Relaxed structures from a DFT study of gaseous IrMe(CO)2; name: dicarbonyl(methyl)iridium

They can include metastable forms and fragments. An ion may have rearranged or come apart. Learned potentials proposed many of the starting structures.

The neutral form of IrMe(CO)2 (3 C, 3 H, 1 Ir and 2 O atoms, singlet), relaxed in ωB97X-D3(BJ):
9
pbc="F F F"
Ir -0.525 0.24 0.128
C 0.311 -0.765 -1.467
H -0.528 -0.791 -2.192
H 1.145 -0.26 -1.96
H 0.598 -1.801 -1.273
C -1.557 1.19 1.447
O -2.168 1.752 2.226
C 0.902 0.225 1.205
O 1.822 0.209 1.886

The cation of IrMe(CO)2 (3 C, 3 H, 1 Ir and 2 O atoms, charge +1, doublet), relaxed in ωB97X-D3(BJ):
9
pbc="F F F"
Ir 0.005 0.441 0.964
C -0.001 -0.4 -0.913
H -0.749 0.08 -1.541
H 0.982 -0.31 -1.372
H -0.253 -1.455 -0.764
C -1.921 0.848 0.745
O -3.009 1.065 0.594
C 1.93 -0.003 1.115
O 3.017 -0.267 1.172

The anion of IrMe(CO)2 (3 C, 3 H, 1 Ir and 2 O atoms, charge -1, doublet), relaxed in ωB97X-D3(BJ):
9
pbc="F F F"
Ir -0.155 -0.184 -0.519
C 0.174 -0.845 1.499
H -0.493 -0.332 2.205
H 0.004 -1.924 1.622
H 1.201 -0.641 1.831
C -0.576 -0.218 -2.331
O -0.831 -0.188 -3.467
C 0.23 1.594 -0.393
O 0.446 2.738 -0.449
